Relaxed structures from a DFT study of Ge on Zr's site at the coherent twin boundary through the cations on (111) in ZrN (Fm-3m)

They can include metastable forms and reference structures, such as a clean host or a free molecule. Learned potentials proposed many of the starting structures, and made any amorphous part.

A guest at one site (GeN126Zr125), relaxed in r2SCAN:
252
Lattice="9.7285 0 0 -4.8643 8.4252 0 0 0 37.2119" pbc="T T T"
Zr 1.629 0.937 1.264
Zr 4.869 0.947 1.28
Zr 8.109 0.937 1.264
Zr 3.257 3.738 1.28
Zr 6.481 3.738 1.28
Zr 0.005 3.775 1.253
Zr -1.59 6.537 1.253
Zr 1.6 6.537 1.253
Zr 4.869 6.549 1.264
N 0.005 1.862 2.589
N 3.239 1.867 2.593
N 6.499 1.867 2.593
N -1.613 4.682 2.577
N 1.622 4.682 2.577
N 4.869 4.69 2.593
N -3.247 7.494 2.589
N 0.005 7.484 2.577
N 3.256 7.494 2.589
Ge 0.005 0 3.872
Zr -1.621 2.82 3.904
Zr 1.631 2.82 3.904
Zr 4.869 2.808 3.908
Zr -3.23 5.606 3.904
Zr 0.005 5.616 3.913
Zr 3.239 5.606 3.904
Zr -1.604 8.422 3.904
Zr 1.613 8.422 3.904
N 4.869 0.948 5.271
N 1.661 0.956 5.277
N 8.077 0.956 5.277
N 0.005 3.729 5.256
N 3.258 3.738 5.271
N 6.48 3.738 5.271
N 4.869 6.512 5.277
N -1.63 6.56 5.256
N 1.639 6.56 5.256
Zr 0.005 1.874 6.573
Zr 3.267 1.883 6.604
Zr 6.471 1.883 6.604
Zr -1.611 4.683 6.558
Zr 1.621 4.683 6.558
Zr 4.869 4.657 6.604
Zr -3.236 7.487 6.573
Zr 0.005 7.482 6.558
Zr 3.246 7.487 6.573
N 0.005 0 7.839
N -1.615 2.808 7.843
N 1.625 2.808 7.843
N -3.237 5.617 7.843
N 3.247 5.617 7.843
N -1.617 8.423 7.843
N 1.626 8.423 7.843
N 4.869 2.808 7.875
N 0.005 5.616 7.851
Zr 1.624 0.935 9.248
Zr 8.114 0.935 9.248
Zr 0.005 3.744 9.247
Zr -1.616 6.552 9.247
Zr 1.626 6.552 9.247
Zr 4.869 6.555 9.248
Zr 4.869 0.932 9.254
Zr 3.244 3.746 9.254
Zr 6.494 3.746 9.254
N 0.005 0 10.648
N 3.245 0 10.65
N 6.493 0 10.65
N -1.616 2.806 10.65
N 1.625 2.806 10.65
N 4.869 2.808 10.659
N -3.24 5.618 10.65
N 0.005 5.616 10.65
N 3.249 5.618 10.65
Zr 0.005 1.873 11.935
Zr 3.248 1.872 11.938
Zr 6.491 1.872 11.938
Zr -1.616 4.681 11.936
Zr 1.625 4.681 11.936
Zr 4.869 4.68 11.938
Zr -3.237 7.488 11.935
Zr 0.005 7.487 11.935
Zr 3.247 7.488 11.935
N 1.626 0.935 13.24
N 4.869 0.935 13.24
N 8.112 0.935 13.24
N 0.005 3.743 13.241
N 3.247 3.744 13.24
N 6.491 3.744 13.24
N -1.617 6.553 13.241
N 1.627 6.553 13.241
N 4.869 6.553 13.24
Zr 0.005 0 14.591
Zr 3.248 0 14.591
Zr 6.49 0 14.591
Zr -1.617 2.808 14.591
Zr 1.627 2.808 14.591
Zr 4.869 2.808 14.592
Zr -3.238 5.616 14.591
Zr 0.005 5.616 14.591
Zr 3.247 5.616 14.591
N 0.005 1.872 15.913
N 3.247 1.872 15.913
N 6.491 1.872 15.913
N -1.617 4.68 15.913
N 1.626 4.68 15.913
N 4.869 4.68 15.913
N -3.238 7.488 15.913
N 0.005 7.488 15.913
N 3.247 7.488 15.913
Zr 1.626 0.935 17.225
Zr 4.869 0.936 17.224
Zr 8.112 0.935 17.225
Zr 0.005 3.744 17.225
Zr 3.247 3.744 17.224
Zr 6.49 3.744 17.224
Zr -1.617 6.553 17.225
Zr 1.626 6.553 17.225
Zr 4.869 6.553 17.225
N 0.005 0 18.553
N 3.248 0 18.553
N 6.49 0 18.553
N -1.617 2.808 18.553
N 1.626 2.808 18.553
N 4.869 2.808 18.553
N -3.238 5.616 18.553
N 0.005 5.616 18.553
N 3.247 5.616 18.553
Zr 0.005 1.872 19.881
Zr 3.248 1.872 19.881
Zr 6.49 1.872 19.881
Zr -1.617 4.68 19.881
Zr 1.626 4.68 19.881
Zr 4.869 4.68 19.881
Zr -3.238 7.488 19.881
Zr 0.005 7.488 19.881
Zr 3.247 7.488 19.881
N 1.625 0.935 21.193
N 4.869 0.936 21.192
N 8.112 0.935 21.193
N 0.005 3.744 21.193
N 3.247 3.744 21.192
N 6.49 3.744 21.192
N -1.617 6.552 21.193
N 1.626 6.552 21.193
N 4.869 6.553 21.192
Zr 0.005 -0.001 22.515
Zr 3.248 0 22.514
Zr 6.49 0 22.514
Zr -1.617 2.808 22.514
Zr 1.627 2.808 22.514
Zr 4.869 2.808 22.514
Zr -3.239 5.616 22.514
Zr 0.005 5.616 22.514
Zr 3.248 5.616 22.514
N 0.005 1.872 23.865
N 3.247 1.872 23.865
N 6.49 1.872 23.865
N -1.616 4.68 23.865
N 1.626 4.68 23.865
N 4.869 4.68 23.865
N -3.238 7.488 23.865
N 0.005 7.488 23.865
N 3.247 7.488 23.865
Zr 1.626 0.936 25.172
Zr 4.869 0.936 25.172
Zr 8.112 0.936 25.172
Zr 0.005 3.744 25.172
Zr 3.248 3.744 25.172
Zr 6.49 3.744 25.172
Zr -1.617 6.552 25.172
Zr 1.626 6.552 25.172
Zr 4.869 6.552 25.172
N 0.005 0 26.452
N 3.247 -0.001 26.452
N 6.49 -0.001 26.452
N -1.617 2.808 26.452
N 1.626 2.808 26.452
N 4.869 2.808 26.454
N -3.238 5.616 26.452
N 0.005 5.616 26.453
N 3.247 5.616 26.452
Zr 0.005 1.872 27.854
Zr 3.247 1.872 27.854
Zr 6.491 1.872 27.854
Zr -1.617 4.68 27.855
Zr 1.626 4.68 27.855
Zr 4.869 4.681 27.854
Zr -3.238 7.489 27.854
Zr 0.005 7.488 27.855
Zr 3.247 7.489 27.854
N 0.005 0 29.257
N -1.616 2.808 29.255
N 1.626 2.808 29.255
N 4.869 2.808 29.258
N -3.238 5.616 29.255
N 0.005 5.616 29.256
N 3.247 5.616 29.255
N -1.616 8.424 29.255
N 1.626 8.424 29.255
Zr 1.628 0.937 30.531
Zr 4.869 0.934 30.533
Zr 8.11 0.937 30.531
Zr 0.005 3.746 30.534
Zr 3.246 3.745 30.533
Zr 6.492 3.745 30.533
Zr 4.869 6.55 30.531
Zr -1.615 6.551 30.534
Zr 1.624 6.551 30.534
N 0.005 1.869 31.842
N 3.246 1.871 31.842
N 6.492 1.871 31.842
N -1.622 4.677 31.841
N 1.631 4.677 31.841
N 4.869 4.682 31.842
N -3.241 7.49 31.842
N 0.005 7.494 31.841
N 3.25 7.49 31.842
Zr 0.005 0 33.199
Zr -1.615 2.812 33.195
Zr 1.624 2.812 33.195
Zr 4.869 2.808 33.193
Zr -3.234 5.616 33.195
Zr 0.005 5.616 33.188
Zr 3.243 5.616 33.195
Zr -1.614 8.421 33.195
Zr 1.624 8.421 33.195
N 1.63 0.938 34.508
N 4.869 0.94 34.513
N 8.108 0.938 34.508
N 0.005 3.74 34.516
N 3.251 3.742 34.513
N 6.487 3.742 34.513
N 4.869 6.548 34.508
N -1.62 6.555 34.516
N 1.63 6.555 34.516
Zr 0.005 1.866 35.825
Zr 3.244 1.87 35.832
Zr 6.494 1.87 35.832
Zr -1.618 4.68 35.82
Zr 1.627 4.679 35.82
Zr 4.869 4.684 35.832
Zr -3.244 7.492 35.825
Zr 0.005 7.49 35.82
Zr 3.253 7.492 35.825
N 4.869 2.808 37.145
N 0.005 5.616 37.126
N 0.005 0 37.162
N -1.613 2.813 37.159
N 1.623 2.813 37.159
N -3.232 5.617 37.159
N 3.242 5.617 37.159
N -1.614 8.419 37.159
N 1.624 8.419 37.159

A guest at one site (GeN126Zr125), relaxed in r2SCAN:
252
Lattice="9.7285 0 0 -4.8643 8.4252 0 0 0 37.2119" pbc="T T T"
Ge 1.621 0.936 1.229
Zr 4.867 0.936 1.274
Zr 8.103 0.936 1.274
Zr -0.003 3.746 1.274
Zr 3.244 3.746 1.274
Zr 6.485 3.744 1.26
Zr -1.621 6.549 1.274
Zr 4.863 6.549 1.274
Zr 1.621 6.552 1.258
N -0.009 1.876 2.593
N 3.251 1.876 2.594
N 6.485 1.873 2.582
N -1.623 4.679 2.582
N 1.621 4.675 2.578
N 4.865 4.679 2.582
N -3.244 7.478 2.593
N -0.005 7.49 2.577
N 3.246 7.49 2.577
Zr 0.005 0.002 3.898
Zr 3.236 0.002 3.898
Zr 1.62 2.801 3.898
Zr 4.904 2.831 3.922
Zr 8.066 2.831 3.922
Zr 0.009 5.622 3.897
Zr 3.232 5.622 3.897
Zr 6.485 5.569 3.922
Zr 1.621 8.413 3.897
N 1.621 0.935 5.249
N 4.86 0.937 5.249
N 8.11 0.937 5.249
N 0 3.74 5.249
N 3.242 3.74 5.249
N -1.625 6.554 5.249
N 4.867 6.554 5.249
N 6.485 3.743 5.294
N 1.621 6.552 5.259
Zr 0.005 1.868 6.564
Zr 3.236 1.868 6.564
Zr 6.485 1.876 6.566
Zr -1.626 4.678 6.565
Zr 1.621 4.684 6.563
Zr 4.867 4.678 6.565
Zr -3.244 7.495 6.564
Zr 0.003 7.486 6.563
Zr 3.238 7.486 6.563
N -1.62 2.806 7.843
N 1.621 2.809 7.842
N 4.861 2.806 7.843
N -3.244 5.618 7.843
N 0 5.616 7.842
N 3.241 5.616 7.842
N -1.621 8.423 7.842
N 1.621 8.423 7.842
N 4.862 8.423 7.842
Zr 1.621 0.935 9.243
Zr 4.863 0.935 9.243
Zr 8.106 0.935 9.243
Zr 0 3.744 9.243
Zr 3.242 3.744 9.243
Zr -1.622 6.552 9.243
Zr 1.621 6.552 9.246
Zr 4.863 6.552 9.243
Zr 6.485 3.744 9.25
N 6.485 -0.001 10.646
N -1.621 2.807 10.646
N 1.621 2.809 10.645
N 4.862 2.807 10.646
N -3.244 5.617 10.646
N -0.001 5.616 10.646
N 3.242 5.616 10.646
N -1.621 8.424 10.645
N 4.863 8.424 10.645
Zr 0 1.871 11.925
Zr 3.242 1.871 11.926
Zr 6.485 1.871 11.925
Zr -1.621 4.68 11.925
Zr 1.621 4.68 11.927
Zr 4.863 4.68 11.925
Zr -3.244 7.489 11.925
Zr -0.001 7.488 11.927
Zr 3.242 7.488 11.927
N 1.621 0.935 13.232
N 4.864 0.936 13.233
N 8.106 0.936 13.233
N -0.002 3.743 13.233
N 3.243 3.743 13.233
N 6.485 3.744 13.231
N -1.623 6.551 13.233
N 1.621 6.552 13.233
N 4.864 6.551 13.233
Zr 0 -0.001 14.584
Zr 3.242 -0.001 14.584
Zr 1.621 2.807 14.584
Zr 4.864 2.808 14.584
Zr 8.106 2.808 14.584
Zr 0 5.617 14.584
Zr 3.241 5.616 14.584
Zr 6.485 5.616 14.584
Zr 1.621 8.423 14.584
N -0.001 1.872 15.905
N 3.242 1.872 15.905
N 6.485 1.871 15.905
N -1.622 4.68 15.905
N 1.621 4.68 15.906
N 4.864 4.68 15.905
N -3.244 7.488 15.905
N -0.001 7.488 15.906
N 3.242 7.488 15.906
Zr 1.621 0.935 17.217
Zr 4.864 0.936 17.217
Zr 8.106 0.936 17.217
Zr -0.001 3.744 17.217
Zr 3.242 3.744 17.217
Zr 6.485 3.744 17.217
Zr -1.622 6.552 17.217
Zr 1.621 6.552 17.217
Zr 4.864 6.552 17.217
N 1.621 2.808 18.545
N 4.864 2.808 18.545
N 8.106 2.808 18.545
N 0 5.616 18.545
N 3.242 5.616 18.545
N 6.485 5.616 18.545
N -1.622 8.424 18.545
N 1.621 8.424 18.545
N 4.864 8.424 18.545
Zr 0 1.871 19.874
Zr 3.242 1.871 19.874
Zr 6.485 1.872 19.873
Zr -1.622 4.68 19.873
Zr 1.621 4.679 19.873
Zr 4.864 4.68 19.873
Zr -3.244 7.488 19.874
Zr -0.001 7.488 19.873
Zr 3.243 7.488 19.873
N 1.621 0.935 21.186
N 4.864 0.935 21.186
N 8.106 0.935 21.186
N -0.001 3.744 21.186
N 3.242 3.744 21.186
N 6.485 3.744 21.186
N -1.622 6.552 21.186
N 1.621 6.552 21.187
N 4.863 6.552 21.186
Zr -0.001 -0.001 22.506
Zr 3.242 -0.001 22.506
Zr 6.485 0 22.506
Zr 1.621 2.807 22.506
Zr 4.863 2.807 22.506
Zr 8.107 2.807 22.506
Zr -0.002 5.615 22.506
Zr 3.243 5.615 22.506
Zr 6.485 5.616 22.506
N -0.001 1.872 23.857
N 3.242 1.872 23.857
N 6.485 1.871 23.857
N -1.622 4.68 23.857
N 1.621 4.68 23.856
N 4.864 4.68 23.857
N -3.243 7.488 23.857
N 0 7.488 23.856
N 3.242 7.488 23.856
Zr 1.621 0.935 25.165
Zr 4.864 0.935 25.165
Zr 8.107 0.935 25.165
Zr -0.001 3.743 25.165
Zr 3.242 3.743 25.165
Zr 6.485 3.744 25.164
Zr -1.622 6.552 25.165
Zr 1.621 6.552 25.163
Zr 4.864 6.552 25.165
N -1.622 2.807 26.445
N 1.621 2.808 26.446
N 4.863 2.807 26.445
N -3.244 5.616 26.445
N 0 5.616 26.445
N 3.241 5.616 26.445
N -1.622 8.424 26.446
N 1.621 8.423 26.445
N 4.864 8.424 26.446
Zr -0.001 1.871 27.847
Zr 3.242 1.871 27.847
Zr 6.485 1.872 27.848
Zr -1.622 4.68 27.848
Zr 1.621 4.68 27.846
Zr 4.864 4.68 27.848
Zr -3.244 7.488 27.847
Zr 0 7.488 27.846
Zr 3.242 7.488 27.846
N 0 0 29.249
N 3.241 0 29.249
N 6.485 0.001 29.248
N 1.621 2.807 29.249
N 4.863 2.807 29.248
N 8.107 2.807 29.248
N -0.002 5.615 29.248
N 3.244 5.615 29.248
N 6.485 5.616 29.248
Zr 1.621 0.935 30.534
Zr 4.862 0.937 30.524
Zr 8.108 0.937 30.524
Zr -0.001 3.742 30.524
Zr 3.243 3.742 30.524
Zr 6.485 3.744 30.528
Zr -1.624 6.552 30.524
Zr 1.621 6.552 30.516
Zr 4.866 6.552 30.524
N -0.004 1.873 31.834
N 3.245 1.873 31.834
N 6.485 1.872 31.833
N -1.622 4.679 31.833
N 1.621 4.68 31.833
N 4.864 4.68 31.833
N -3.244 7.484 31.834
N 0 7.488 31.833
N 3.242 7.488 31.833
Zr 0.004 0.002 33.19
Zr 3.238 0.002 33.19
Zr 6.485 0.004 33.189
Zr -1.618 2.805 33.19
Zr 1.621 2.802 33.19
Zr 4.86 2.805 33.19
Zr -3.243 5.62 33.189
Zr -0.005 5.613 33.188
Zr 3.247 5.613 33.188
N 1.621 0.935 34.517
N 4.863 0.933 34.511
N 8.107 0.933 34.511
N 0.001 3.744 34.511
N 3.24 3.744 34.511
N 6.485 3.744 34.506
N -1.621 6.554 34.511
N 1.621 6.552 34.476
N 4.862 6.554 34.511
Zr -0.005 1.874 35.815
Zr 3.246 1.874 35.815
Zr 6.485 1.872 35.825
Zr -1.622 4.68 35.825
Zr 1.621 4.709 35.792
Zr 4.864 4.68 35.825
Zr -3.244 7.483 35.815
Zr 0.024 7.474 35.792
Zr 3.217 7.474 35.793
N 1.621 2.826 37.14
N 0.001 5.617 37.145
N 3.24 5.617 37.145
N -1.606 8.415 37.14
N 1.621 8.422 37.145
N 4.847 8.415 37.139
N -1.617 2.805 37.152
N 4.858 2.805 37.152
N -3.244 5.622 37.152
